Relaxed point defects in HfScLi2N3 (P21/m)

Each is one defect in a periodic cell, named by the atoms that it adds and removes. Nearby atoms may have rearranged, and its site needn't be the most stable one. Unless it was free, the lattice is the bulk crystal's, which may come from another functional.

One N vacancy (Hf16Li32N47Sc16), relaxed in r2SCAN:
111
Lattice="-3.7269 6.449 -8.017 -3.7269 -6.449 -8.017 -18.6305 0 -16.0333" pbc="T T T"
Li -23.786 -0.796 -27.429
Li -23.793 2.418 -27.353
N -21.918 -0.808 -26.553
N -21.92 2.418 -26.547
Hf -22.838 -2.407 -25.452
Sc -20.021 -0.803 -25.405
Hf -22.84 0.805 -25.413
Hf -22.84 4.031 -25.413
N -18.133 -0.817 -24.066
N -20.999 -2.427 -24.019
N -21.002 0.807 -24.029
N -21.002 4.029 -24.029
Sc -19.064 -2.343 -22.779
Hf -16.28 -0.796 -22.672
Sc -19.108 0.82 -22.706
Sc -19.108 4.017 -22.706
N -17.225 -2.419 -21.558
N -20.052 -0.822 -21.565
N -20.052 5.658 -21.565
N -17.207 0.808 -21.547
N -20.056 2.418 -21.549
Li -18.133 -4.031 -20.652
Li -15.349 -2.426 -20.668
Li -18.207 -0.811 -20.69
Li -15.33 0.806 -20.666
Li -18.202 2.418 -20.677
Li -18.207 5.648 -20.69
Li -17.206 -5.655 -19.393
Li -17.206 -2.406 -19.393
Li -20.059 -0.816 -19.412
Li -14.474 -0.813 -19.414
Li -17.19 0.811 -19.407
Li -20.071 2.418 -19.418
Li -14.482 2.418 -19.414
Li -17.19 4.025 -19.407
N -15.349 -5.643 -18.52
N -15.349 -2.418 -18.52
N -18.191 -0.804 -18.536
N -12.602 -0.81 -18.532
N -15.343 0.806 -18.525
N -18.192 2.418 -18.536
N -12.598 2.418 -18.545
N -15.343 4.031 -18.525
Sc -16.3 -4.031 -17.371
Hf -13.525 -2.422 -17.406
Sc -16.294 -0.81 -17.388
Sc -10.706 -0.808 -17.371
Hf -19.111 0.795 -17.435
Hf -13.518 0.806 -17.423
Sc -16.29 2.418 -17.358
Hf -13.518 4.03 -17.423
N -8.814 -0.807 -16.056
N -14.404 -4.031 -16.049
N -11.691 -2.416 -16.009
N -14.407 -0.795 -16.049
N -17.272 0.815 -16.002
N -11.68 0.806 -16.016
N -14.408 2.418 -16.045
N -11.68 4.031 -16.016
Sc -15.337 0.731 -14.762
Hf -12.56 -4.031 -14.653
Sc -9.787 -2.419 -14.686
Hf -12.553 -0.817 -14.655
Hf -6.97 -0.8 -14.668
Sc -9.816 0.795 -14.687
Hf -12.57 2.418 -14.671
Sc -9.816 4.042 -14.687
N -10.736 -4.031 -13.543
N -13.48 -2.42 -13.53
N -7.892 -2.414 -13.535
N -10.741 -0.802 -13.533
N -13.498 0.807 -13.541
N -7.887 0.822 -13.543
N -10.75 2.418 -13.543
N -10.741 5.639 -13.533
Li -8.887 -4.031 -12.663
Li -6.019 -2.409 -12.654
Li -8.879 -0.8 -12.664
Li -11.622 0.814 -12.651
Li -8.886 2.418 -12.671
Li -8.879 5.637 -12.664
Li -11.603 -2.418 -12.649
Li -6.055 0.772 -12.637
Li -7.878 -5.646 -11.389
Li -7.878 -2.415 -11.389
Li -10.747 -0.8 -11.397
Li -7.89 0.819 -11.374
Li -10.751 2.418 -11.394
Li -7.89 4.017 -11.374
N -6.028 -5.644 -10.508
N -6.028 -2.418 -10.508
N -8.875 -0.802 -10.515
N -6.032 0.81 -10.504
N -8.882 2.418 -10.516
N -6.032 4.027 -10.504
Sc -6.986 -4.031 -9.361
Sc -6.979 -0.805 -9.354
Hf -9.799 0.81 -9.389
Sc -6.984 2.418 -9.347
N -5.068 -4.031 -8.025
N -5.087 -0.806 -8.039
N -7.964 0.804 -7.992
N -5.085 2.418 -8.032
Hf -3.363 -4.031 -6.734
Hf -3.244 -0.812 -6.651
Sc -6.06 0.807 -6.669
Hf -3.247 2.418 -6.634
N -4.16 -2.434 -5.526
N -4.165 0.802 -5.518
Li -2.328 -2.385 -4.62
Li -2.292 0.797 -4.637
